Relaxed crystal structures

Sr2MgReO6 (C2/m), relaxed in PBE:
{"group": "C2/m", "cell": {"a": 9.732, "b": 5.619, "c": 5.651, "beta": 125.41}, "sites": [["Sr", "4i", 0.25, 0, 0.7478], ["Mg", "2a", 0, 0, 0], ["Re", "2d", 0, 0.5, 0.5], ["O", "4i", 0.2595, 0, 0.2131], ["O", "8j", 0.024, 0.2583, 0.2837]]}

Sr3(AsO4)2 (R-3m), relaxed in PBE:
{"group": "R-3m", "cell": {"a": 5.671, "c": 20.219}, "sites": [["Sr", "3a", 0, 0, 0], ["Sr", "6c", 0, 0, 0.2037], ["As", "6c", 0, 0, 0.406], ["O", "6c", 0, 0, 0.3221], ["O", "18h", 0.165, 0.835, 0.566]]}

SrRuO4 (I41/a), relaxed in PBE:
{"group": "I4_1/a", "origin": 2, "cell": {"a": 5.434, "c": 12.306}, "sites": [["Sr", "4b", 0, 0.25, 0.625], ["Ru", "4a", 0, 0.25, 0.125], ["O", "16f", 0.2426, 0.118, 0.0462]]}

Sr3V2O8 (R-3m), relaxed in PBE:
{"group": "R-3m", "cell": {"a": 5.689, "c": 20.181}, "sites": [["Sr", "3a", 0, 0, 0], ["Sr", "6c", 0, 0, 0.2017], ["V", "6c", 0, 0, 0.406], ["O", "6c", 0, 0, 0.3217], ["O", "18h", 0.1654, 0.8346, 0.5656]]}

SrZrO3 (Pnma), relaxed in PBE:
{"group": "Pbnm", "cell": {"a": 5.822, "b": 5.877, "c": 8.256}, "sites": [["Sr", "4c", 0.9931, 0.031, 0.25], ["Zr", "4b", 0, 0.5, 0], ["O", "4c", 0.0749, 0.4805, 0.25], ["O", "8d", 0.7142, 0.2856, 0.0395]]}
